Relaxed surfaces of Ba2Mg2LiAl5N8 (P-1)

Miller indices refer to the conventional cell with roughly a = 6.0 Å, b = 7.7 Å, c = 10.2 Å, alpha = 82.9°, beta = 76.4°, gamma = 78.6°. A slab's termination, or an adsorbate's site, needn't be the most stable one. Unless it was free, the lattice is the bulk crystal's, which may come from another functional.

A (100) slab (20 Al, 8 Ba, 4 Li, 8 Mg and 32 N atoms), relaxed in r2SCAN:
72
Lattice="7.6578 0 0 1.3345 10.1161 0 0 0 27.4749" pbc="T T F"
Ba 2.448 2.381 7.981
Ba 6.783 7.46 8.027
N 4.958 2.271 8.98
N 1.565 7.456 9.043
N 2.84 0.07 9.053
Mg 6.753 3.164 9.134
N 7.326 5.099 9.142
Li 3.448 8.224 9.235
Al 4.549 0.554 9.346
Al 1.339 5.743 9.522
N 0.59 2.053 9.972
N 7.037 9.48 10.097
N 4.935 6.966 10.17
N 2.571 4.655 10.34
Al 1.858 0.662 10.519
Al 8.577 8.325 10.519
Mg 4.175 3.209 10.594
Al 6.384 5.753 10.628
Mg 6.849 0.901 10.998
Al 1.461 3.274 11.144
Al 5.881 8.3 11.087
Al 3.789 5.886 11.181
N 7.422 7.119 11.501
N 2.128 9.47 11.506
N 2.814 1.96 11.594
N 5.327 4.566 11.668
Li 1.069 5.956 12.582
N 5.089 8.997 12.605
Mg 4.136 0.882 12.709
N 0.604 3.902 12.666
Al 3.307 8.492 12.726
N 6.095 1.588 12.795
Al 6.464 3.447 12.757
N 3.094 6.613 12.816
Ba 7.784 8.933 13.642
Ba 3.345 3.933 13.706
Ba 1.178 1.339 13.769
Ba 5.73 6.456 13.833
Al 5.716 1.825 14.718
N 6.085 3.685 14.68
Al 2.55 6.896 14.749
N 2.763 8.776 14.659
N 3.918 1.371 14.808
Mg 8.044 4.391 14.766
N 8.426 6.391 14.87
Li 4.788 9.433 14.893
N 6.853 0.706 15.807
N 1.708 3.312 15.881
N 3.729 5.919 15.969
N 6.093 8.269 15.974
Al 3.062 1.998 16.331
Al 2.068 9.503 16.294
Al 7.634 7.089 16.388
Mg 5.331 4.372 16.477
Al 7.13 9.636 16.847
Mg 0.347 2.063 16.881
Al 2.664 4.61 16.956
Al 4.937 7.064 16.956
N 1.952 0.618 17.135
N 8.58 8.422 17.304
N 6.478 5.909 17.378
N 3.933 3.219 17.502
Al 4.518 9.646 17.953
Al 7.632 4.718 18.129
Li 2.409 7.164 18.24
N 4.854 0.174 18.333
Mg 5.428 2.108 18.341
N 1.682 5.203 18.422
N 4.292 7.932 18.432
N 7.222 3.002 18.494
Ba 6.732 7.929 19.448
Ba 2.074 2.892 19.494

A (01-1) slab (20 Al, 8 Ba, 4 Li, 8 Mg and 32 N atoms), relaxed in r2SCAN:
72
Lattice="6.0162 0 0 2.1099 12.9591 0 0 0 27.2981" pbc="T T F"
Ba 2.457 11.543 7.912
Ba 4.379 5.306 8.085
N 6.093 12.467 8.746
N 1.975 5.757 8.943
N 7.131 9.099 9.002
N 2.81 2.749 9.194
Mg 5.678 10.499 9.158
Al 1.512 4.03 9.279
Al 2.851 0.848 9.459
Al 7.07 7.284 9.55
N 1.192 0.196 10.023
N 5.86 3.667 9.99
N 5.363 6.674 10.121
N 3.978 10.088 10.142
Al 2.182 9.502 10.449
Mg 7.281 12.833 10.38
Al 4.13 2.999 10.505
Li 2.99 6.054 10.683
Li 0.813 2.029 10.842
Mg 4.558 8.296 10.928
Al 5.564 5.147 11.12
Al 3.574 11.653 11.063
N 4.122 1.316 11.296
N 2.301 7.828 11.336
N 7.769 11.07 11.488
N 3.764 4.46 11.72
Mg 6.044 10.56 12.455
Al 2.857 0.911 12.564
N 6.742 5.394 12.61
Al 7.024 7.34 12.604
Al 2.154 4.082 12.705
N 4.515 12.007 12.67
N 1.575 2.278 12.822
N 5.549 8.554 12.814
Ba 5.854 0.04 13.561
Ba 3.078 9.682 13.597
Ba 5.15 3.159 13.737
Ba 4.02 6.476 13.701
N 3.413 0.922 14.476
N 1.549 7.604 14.484
N 2.583 4.151 14.628
Al 4.944 12.076 14.593
Al 2.131 2.288 14.734
Al 6.09 8.819 14.694
N 6.372 10.764 14.688
Mg 1.054 5.599 14.843
N 3.334 11.699 15.578
N 5.345 5.088 15.81
N 0.866 1.883 16.002
N 4.797 8.33 15.962
Al 3.524 4.505 16.235
Al 7.55 11.011 16.178
Mg 2.539 7.863 16.37
Li 4.175 1.17 16.456
Li 4.108 10.104 16.615
Al 0.858 0.2 16.793
Al 4.916 6.656 16.85
Mg 5.833 3.325 16.918
N 3.12 6.07 17.156
N 1.735 9.484 17.177
N 3.796 3.003 17.275
N 7.254 12.491 17.308
Al 6.044 8.874 17.748
Al 2.137 2.352 17.839
Al 5.586 12.128 18.019
N 2.178 0.45 18.104
Mg 1.42 5.66 18.14
N 5.983 7.06 18.296
N 5.123 10.401 18.355
N 1.005 3.692 18.552
Ba 2.719 10.852 19.213
Ba 4.641 4.616 19.387

A (12-2) slab (40 Al, 16 Ba, 8 Li, 16 Mg and 64 N atoms), relaxed in r2SCAN with the first 72 atoms held:
144
Lattice="12.9918 0 0 1.6826 13.4301 0 0 0 24.9495" pbc="T T F"
Al 4.837 1.113 10.527
Mg 5.206 4.387 10.495
Al 5.638 7.852 10.522
Li 6.312 11.179 10.457
Al 0.966 1.57 10.644
Al 1.331 4.992 10.733
N 2.839 1.234 10.838
Mg 1.752 8.325 10.83
Al 2.118 11.778 10.791
N 12.796 0.127 10.971
N 3.161 4.866 11.006
N 13.497 6.695 11.021
N 3.746 8.017 10.996
Ba 10.681 1.949 11.139
N 3.94 11.596 11.05
N 13.336 3.336 11.188
N 8.561 3.932 11.219
Ba 11.054 5.427 11.22
Ba 11.481 8.76 11.172
N 13.974 10.254 11.173
N 9.199 10.851 11.204
N 5.603 2.59 11.342
Ba 11.854 12.237 11.253
N 8.056 0.63 11.421
N 5.797 6.17 11.396
N 9.038 7.491 11.371
N 6.382 9.321 11.386
Al 7.425 2.409 11.601
Mg 7.791 5.862 11.562
N 6.704 12.952 11.554
Al 8.212 9.195 11.659
Al 8.577 12.617 11.748
Li 3.231 3.008 11.935
Al 3.905 6.335 11.871
Mg 4.337 9.8 11.897
Al 4.706 13.074 11.865
Li 12.716 0.113 13.015
Al 12.923 3.477 13.085
Mg 13.293 6.751 13.052
Al 13.725 10.216 13.079
Al 9.052 3.935 13.201
Al 8.522 0.712 13.348
Al 9.417 7.356 13.29
N 10.925 3.599 13.395
Mg 9.839 10.689 13.387
N 7.89 2.491 13.529
N 10.344 0.531 13.608
N 11.248 7.23 13.564
N 8.591 9.06 13.579
N 11.832 10.382 13.554
Ba 5.776 4.314 13.696
N 8.431 5.7 13.746
Ba 6.575 11.124 13.729
N 9.069 12.619 13.731
Ba 5.266 1.172 13.811
N 3.655 6.297 13.776
Ba 6.148 7.791 13.778
N 4.293 13.215 13.761
N 0.698 4.955 13.899
N 4.133 9.856 13.928
N 1.476 11.685 13.943
N 3.151 2.994 13.978
N 13.884 8.534 13.953
N 13.108 1.887 14.112
Mg 2.885 8.227 14.12
Al 2.519 4.773 14.159
Al 3.307 11.56 14.217
Al 1.989 1.551 14.305
Al 11.11 2.008 14.422
Al 11.991 8.7 14.428
Li 11.317 5.372 14.492
Mg 12.423 12.164 14.455
Mg 9.884 2.017 7.933
Li 10.912 8.845 7.966
Al 10.404 5.481 8.189
Al 11.241 12.294 8.219
Mg 6.643 5.941 8.282
N 5.399 4.25 8.434
N 6.444 11.201 8.424
Al 7.612 12.623 8.37
N 10.621 0.267 8.534
Al 6.235 2.604 8.468
Ba 2.863 3.09 8.501
Ba 3.311 6.432 8.523
Al 7.083 9.444 8.498
N 9.422 12.371 8.455
Ba 4.291 13.046 8.535
N 8.021 2.443 8.566
N 8.608 5.641 8.569
N 8.876 9.236 8.555
Ba 3.711 9.795 8.601
N 5.294 0.949 8.685
N 0.597 1.559 8.721
N 10.675 3.749 8.738
N 11.3 6.946 8.734
N 5.967 7.931 8.656
N 1.019 5.121 8.783
N 1.169 8.476 8.777
N 1.733 11.69 8.849
Mg 12.729 3.467 8.866
N 11.62 10.632 8.936
Al 12.436 0.071 8.972
Al 13.171 6.844 9.054
Al 13.531 10.228 9.129
Al 8.724 3.949 9.313
Mg 9.108 7.449 9.315
Al 9.585 10.702 9.313
Li 7.912 0.694 9.42
Li 8.034 2.428 15.529
Al 8.045 5.849 15.637
Mg 8.521 9.103 15.634
Al 8.906 12.602 15.636
Al 4.098 6.323 15.821
Al 4.459 9.707 15.896
Al 3.511 3.05 15.977
N 6.01 5.919 16.013
N 2.904 4.861 16.101
Mg 4.901 13.085 16.083
N 2.358 1.562 16.229
N 3.469 8.075 16.173
N 6.33 9.605 16.216
N 3.619 11.43 16.167
N 6.954 12.802 16.211
N 10.652 2.172 16.265
Ba 0.926 6.757 16.348
N 11.663 8.62 16.293
Ba 0.091 0.031 16.448
N 7.926 0.678 16.383
N 5.325 2.854 16.415
Ba 13.339 3.505 16.415
N 8.753 7.315 16.394
Ba 1.326 10.119 16.427
N 9.021 10.91 16.381
Al 9.712 0.517 16.482
N 8.207 4.18 16.495
N 11.186 5.35 16.526
Al 10.547 7.107 16.452
N 12.23 12.301 16.515
Al 10.018 3.928 16.579
Al 6.388 4.257 16.73
Mg 10.987 10.61 16.667
Al 7.225 11.07 16.76
Mg 6.063 1.104 17.017
Li 6.717 7.706 16.984

A (111) slab (30 Al, 12 Ba, 6 Li, 12 Mg and 48 N atoms), relaxed in r2SCAN:
108
Lattice="8.8046 0 0 2.6024 10.1908 0 0 0 30.4164" pbc="T T F"
Mg 2.591 0.21 8.416
Li 8.283 5.29 8.385
Ba 9.034 9.423 8.407
Mg 4.965 7.402 8.482
Ba 3.206 4.588 8.565
Al 8.08 2.281 8.779
N 9.314 3.608 8.985
N 6.335 8.839 8.98
N 0.383 0.765 9.112
N 3.234 1.948 9.05
N 8.9 6.989 9.084
N 6.022 5.788 9.159
N 3.125 7.657 9.155
N 6.372 2.432 9.359
Al 7.218 7.168 9.731
Al 1.582 2.164 9.796
Al 3.114 9.287 10.125
Al 4.645 2.047 10.245
Al 6.225 4.215 10.182
Al 10.374 7.148 10.151
Al 9.281 4.353 10.748
Al 6.191 9.406 10.849
N 4.533 3.773 11.086
N 1.874 5.564 11.223
N 10.372 8.824 11.156
N 4.432 9.527 11.433
N 4.789 0.585 11.51
N 1.472 2.82 11.527
N 7.578 4.404 11.461
Ba 4.493 6.595 11.502
N 7.003 7.794 11.509
Ba 7.588 1.466 11.676
Al 2.875 3.971 11.998
Mg 8.584 8.941 12.104
Li 2.003 1.095 12.511
Mg 7.438 6.094 12.583
Mg 2.848 9.106 12.838
Li 5.714 3.918 12.916
Mg 1.737 6.256 13.23
Al 4.845 1.03 13.395
Ba 8.883 3.448 13.831
N 6.207 2.213 13.939
N 2.929 4.434 13.903
N 8.923 0.557 14.041
N 5.862 5.704 13.988
N 3.246 7.45 13.973
Ba 5.781 8.559 13.952
N 8.499 9.628 14.13
N 8.744 6.365 14.182
N 3.163 1.192 14.289
Al 4.133 5.82 14.646
Al 7.222 0.702 14.76
Al 3.124 2.909 15.105
Al 8.8 8.014 15.129
Al 1.45 0.8 15.312
Al 7.181 5.885 15.288
Al 6.157 3.007 15.656
Al 3.044 8.079 15.771
N 1.412 2.516 16.127
N 7.237 7.534 16.235
N 7.482 4.271 16.287
N 4.456 3.152 16.375
N 3.93 6.449 16.443
N 10.119 8.196 16.429
N 7.171 1.496 16.478
Ba 1.396 5.34 16.465
N 4.248 9.466 16.513
Ba 4.495 0.26 16.585
Al 8.534 2.678 17.021
Mg 5.44 7.643 17.186
Li 10.267 9.982 17.5
Mg 4.328 4.793 17.578
Mg 8.543 7.805 17.834
Li 2.571 2.613 17.905
Mg 7.397 4.958 18.313
Al 4.301 9.929 18.419
Ba 5.791 2.242 18.741
N 3.102 0.889 18.889
N 8.589 3.123 18.907
N 8.978 6.105 18.908
Ba 2.684 7.304 18.914
N 2.745 4.372 18.984
N 8.403 9.495 18.956
N 5.302 8.335 19.193
N 5.609 5.075 19.261
N 2.644 10.126 19.33
Al 9.79 4.494 19.567
Al 6.7 9.546 19.669
Al 8.734 1.661 20.171
Al 9.757 9.684 20.235
Al 4.063 4.613 20.291
Al 5.607 6.752 20.265
Al 2.992 1.544 20.621
Al 8.764 6.732 20.686
N 7.007 1.277 21.057
N 4.191 2.944 21.305
N 4.051 6.242 21.262
N 7.081 6.91 21.332
N 9.959 8.111 21.257
N 4.065 0.1 21.431
N 1.34 1.76 21.366
N 9.646 5.061 21.436
Al 5.298 1.427 21.637
Mg 2.211 6.497 21.934
Ba 3.97 9.312 21.851
Mg 1.983 3.498 22.001
Ba 6.947 4.477 22.01
Li 7.698 8.609 22.031

A (100) slab (30 Al, 12 Ba, 6 Li, 12 Mg and 48 N atoms), relaxed in r2SCAN with the first 46 atoms held:
108
Lattice="7.6578 0 0 1.3345 10.1161 0 0 0 33.235" pbc="T T F"
N 6.079 1.59 12.815
Al 6.468 3.451 12.75
N 3.092 6.594 12.835
Ba 3.363 3.905 13.722
Ba 7.795 8.9 13.66
Ba 1.16 1.368 13.753
Ba 5.719 6.489 13.815
N 2.764 8.795 14.639
Al 5.712 1.821 14.725
N 6.101 3.682 14.66
Mg 8.049 4.416 14.738
N 3.919 1.341 14.833
Al 2.545 6.909 14.76
N 8.428 6.398 14.91
Li 4.755 9.445 14.981
N 6.858 0.711 15.797
N 1.698 3.295 15.837
N 3.727 5.977 15.993
N 6.078 8.237 15.967
Al 3.053 1.973 16.347
Al 2.064 9.552 16.251
Mg 5.352 4.425 16.387
Al 7.61 7.063 16.429
Mg 0.301 2.166 16.848
Al 7.035 9.644 16.806
Al 2.599 4.618 16.888
Al 4.923 7.155 16.984
N 1.925 0.613 17.242
N 8.567 8.469 17.268
N 3.955 3.296 17.398
N 6.453 5.88 17.438
N 4.883 0.193 18.325
Li 2.233 7.262 18.254
N 1.734 5.249 18.402
Mg 5.262 2.175 18.497
Al 7.598 4.769 18.51
Al 4.443 9.797 18.475
N 7.21 2.908 18.575
N 4.223 7.912 18.596
Ba 7.591 0.102 19.42
Ba 2.29 2.686 19.513
Ba 4.493 5.223 19.482
Ba 6.85 7.807 19.575
N 7.231 5 20.42
N 3.895 10.113 20.399
Al 6.843 3.139 20.485
Ba 2.449 2.371 7.98
Ba 6.786 7.45 8.021
N 4.956 2.266 8.979
N 1.565 7.45 9.038
N 2.839 0.065 9.056
Mg 6.752 3.156 9.136
N 7.328 5.092 9.138
Li 3.45 8.216 9.239
Al 4.549 0.549 9.345
Al 1.341 5.737 9.517
N 0.587 2.046 9.981
N 7.04 9.474 10.091
N 4.934 6.957 10.171
N 2.573 4.65 10.338
Al 1.857 0.656 10.523
Al 8.577 8.321 10.514
Mg 4.177 3.199 10.598
Al 6.386 5.746 10.625
Mg 6.842 0.893 11.012
Al 1.466 3.272 11.14
Al 5.884 8.294 11.078
Al 3.791 5.875 11.187
N 7.426 7.112 11.496
N 2.126 9.462 11.506
N 2.816 1.954 11.601
N 5.327 4.561 11.664
Li 1.085 5.945 12.553
N 5.09 8.982 12.592
Mg 4.129 0.859 12.727
N 0.606 3.909 12.654
Al 3.307 8.49 12.726
Mg 1.524 5.731 20.507
Al 3.68 8.217 20.509
N 5.047 2.682 20.581
N 1.898 7.725 20.643
Li 4.568 0.646 20.682
N 0.326 2.029 21.571
N 2.837 4.637 21.634
N 4.862 7.245 21.729
N 7.219 9.595 21.739
Al 1.862 0.716 22.048
Al 4.187 3.318 22.095
Mg 6.468 5.697 22.222
Al 8.761 8.413 22.157
Al 6.925 0.844 22.61
Mg 1.476 3.392 22.637
Al 3.796 5.935 22.712
Al 6.068 8.385 22.721
N 3.08 1.941 22.897
N 7.606 7.233 23.144
N 2.053 9.75 23.063
N 5.066 4.544 23.254
Al 4.312 0.854 23.717
Al 1.104 6.042 23.89
Li 3.538 8.49 23.996
N 5.983 1.499 24.097
Mg 6.558 3.434 24.099
N 2.814 6.525 24.179
N 5.422 9.256 24.197
N 0.697 4.325 24.256
Ba 7.859 9.257 25.214
Ba 3.204 4.219 25.255

A (01-1) slab (30 Al, 12 Ba, 6 Li, 12 Mg and 48 N atoms), relaxed in r2SCAN with the first 48 atoms held:
108
Lattice="6.0162 0 0 2.1099 12.9591 0 0 0 33.0215" pbc="T T F"
Al 2.132 4.091 12.654
N 4.523 12 12.651
N 1.612 2.288 12.793
N 5.597 8.574 12.802
Ba 5.887 0.054 13.623
Ba 4.019 6.466 13.629
Ba 5.117 3.145 13.675
Ba 3.078 9.692 13.669
N 3.376 0.911 14.506
N 1.5 7.585 14.497
N 2.575 4.158 14.647
Al 4.966 12.067 14.645
Al 2.085 2.284 14.72
Al 6.051 8.801 14.696
Mg 1.043 5.596 14.785
N 6.398 10.75 14.761
N 3.389 11.697 15.662
N 0.638 1.8 15.765
N 5.383 5.151 15.829
N 4.625 8.264 15.754
Al 3.573 4.531 16.246
Mg 2.552 7.87 16.224
Li 4.304 1.216 16.302
Al 7.597 11.018 16.271
Li 4.233 10.063 16.719
Al 0.94 0.26 16.751
Mg 5.985 3.408 16.798
Al 4.964 6.747 16.775
N 3.154 6.127 17.193
N 3.912 3.014 17.267
N 1.883 9.479 17.256
N 7.258 12.54 17.36
Mg 1.478 5.682 18.237
N 2.139 0.528 18.261
Al 2.486 2.477 18.326
Al 6.452 8.994 18.301
N 5.962 7.12 18.375
Al 5.681 12.17 18.377
N 1.02 3.694 18.525
N 5.161 10.367 18.516
Ba 3.42 8.133 19.347
Ba 5.459 1.586 19.353
Ba 4.518 4.812 19.392
Ba 2.65 11.224 19.398
N 2.94 2.705 20.22
N 6.925 8.991 20.229
Al 6.405 7.187 20.368
N 6.124 12.237 20.37
Ba 2.451 11.471 7.93
Ba 4.387 5.266 8.072
N 6.073 12.46 8.746
N 1.973 5.734 8.929
N 7.128 9.083 9.011
N 2.827 2.712 9.189
Mg 5.677 10.49 9.175
Al 1.527 4.004 9.29
Al 2.783 0.819 9.35
Al 7.06 7.264 9.525
N 1.169 0.177 9.988
N 5.868 3.654 9.983
N 5.352 6.672 10.101
N 3.963 10.083 10.117
Mg 7.251 12.836 10.395
Al 4.141 2.962 10.51
Al 2.18 9.482 10.466
Li 3.023 6.075 10.636
Li 0.759 1.986 10.878
Mg 4.58 8.312 10.926
Al 5.556 5.142 11.092
Al 3.561 11.644 11.056
N 4.256 1.355 11.429
N 2.332 7.816 11.354
N 7.765 11.06 11.476
N 3.742 4.464 11.668
Mg 6.062 10.573 12.471
Al 2.89 0.905 12.578
N 6.724 5.398 12.594
Al 7.032 7.35 12.597
Al 1.505 3.928 20.425
N 1.813 5.881 20.428
Al 5.647 10.374 20.444
Mg 2.475 0.706 20.55
N 4.795 6.815 21.353
N 0.772 0.218 21.546
N 4.281 9.923 21.593
N 6.205 3.463 21.667
Al 2.981 6.136 21.929
Al 7.086 12.593 21.966
Mg 3.957 2.966 22.095
Li 1.761 9.292 22.144
Li 5.514 5.203 22.385
Al 4.396 8.316 22.512
Al 0.34 1.796 22.555
Mg 3.395 11.402 22.626
N 4.574 1.196 22.905
N 3.185 4.607 22.92
N 2.669 7.625 23.038
N 7.368 11.101 23.033
Al 1.476 4.014 23.496
Al 7.01 7.275 23.731
Al 5.754 10.459 23.671
Mg 2.86 0.789 23.846
N 5.71 8.567 23.833
N 1.409 2.195 24.011
N 6.564 5.544 24.093
N 4.574 11.777 24.276
Ba 4.15 6.013 24.949
Ba 2.18 12.767 25.092
